Trigonal Nb3Fe8Zn from first principles

Nb3Fe8Zn was modelled from Nb3Mn8Zn (P3m1; itself a constructed crystal) by replacing Mn by Fe.

Method
The geometry is from PBEsol (our DFT code, 420 eV cutoff) under symmetry constraints. Single-point runs followed with r2SCAN (GPAW). Values from the hybrid HSE06 (our DFT code) and the machine-learned potential PET-OMat-S follow a separate relaxation.

Computing times, on virtual CPUs of a shared AMD EPYC server
Method | k-points | One run
PBEsol (our DFT code) | 8×8×4 | 76 s on 2 CPUs
r2SCAN (GPAW) | 8×8×4 | not given
SCAN+rVV10 (VASP) | 8×8×4 | not given
HSE06 (our DFT code) | 8×8×4 | 2.1 min on 16 CPUs
HISS (our DFT code) | 8×8×4 | 2.5 min on 16 CPUs
PET-OMat-S | n/a | under 1 s on 1 CPU
PBEsol+DMFT (w2dynamics) | 8×8×4 | not given
One run is the wall time to compute the 12-atom cell from scratch, at fixed geometry with those k-points, plus any analysis of its bands, orbitals and charges, which differs between methods. DMFT's k-points and times are for primitive cells, which can have fewer atoms, and one run covers its bands and all the iterations of its loop.

HSE06 tends to make a metal's bands too wide and its moments too large, so a GGA is often nearer to measurement. The density of states is a broadened average over interpolated bands, and can be 20% or more from the value at the Fermi level itself. Bulk Nb3Fe8Zn was computed with parallel spins. At its relaxed geometry under PBEsol, the lower of two antiparallel starts ends about 20 meV per magnetic atom lower, so the moment, gap and stability given are not the ground state's.

Structure
Trigonal, P3m1 (No. 156), with a = 4.677 Å, c = 7.706 Å
Fe 1c (2/3, 1/3, 0.435), 1c (2/3, 1/3, 0.942), 3d (0.0085, 0.5042, 0.192), 3d (0.3287, 0.1644, 0.693)
Zn 1b (1/3, 2/3, 0.885)
Nb 1a (0, 0, 0.999), 1a (0, 0, 0.375), 1b (1/3, 2/3, 0.524)

Properties
Property | Method and value
Formation energy (eV/atom) | PBEsol gives −0.165, PET-OMat-S gives −0.117
Spin moment per atom (μB) | PBEsol gives 0.52, HSE06 gives 1.52, r2SCAN gives 1.15
Volume per atom (Å³) | PBEsol gives 12.16, PET-OMat-S gives 12.80
Bulk modulus (GPa) | PET-OMat-S gives 140
Density of states within 0.4 eV of E_F (states/eV per atom) | PBEsol gives 1.17, HSE06 gives 0.50, r2SCAN gives 0.80

It has no band gap in PBEsol, and the states at the Fermi level are mainly Fe d. It has none in HSE06 or HISS either. Dynamical mean-field theory (PBEsol+DMFT in w2dynamics; U = 6.6 eV and J = 0.82 eV on Fe d; U = 3 eV and J = 0.48 eV on Nb d) describes the paramagnet at 600 K. Such results depend on U and J. The paramagnet is a Fermi liquid. It has a mass enhancement of 1.7 and no large unscreened d moment.

Stability
At 0 K, PET-OMat-S finds no imaginary vibration in a supercell of 48 atoms.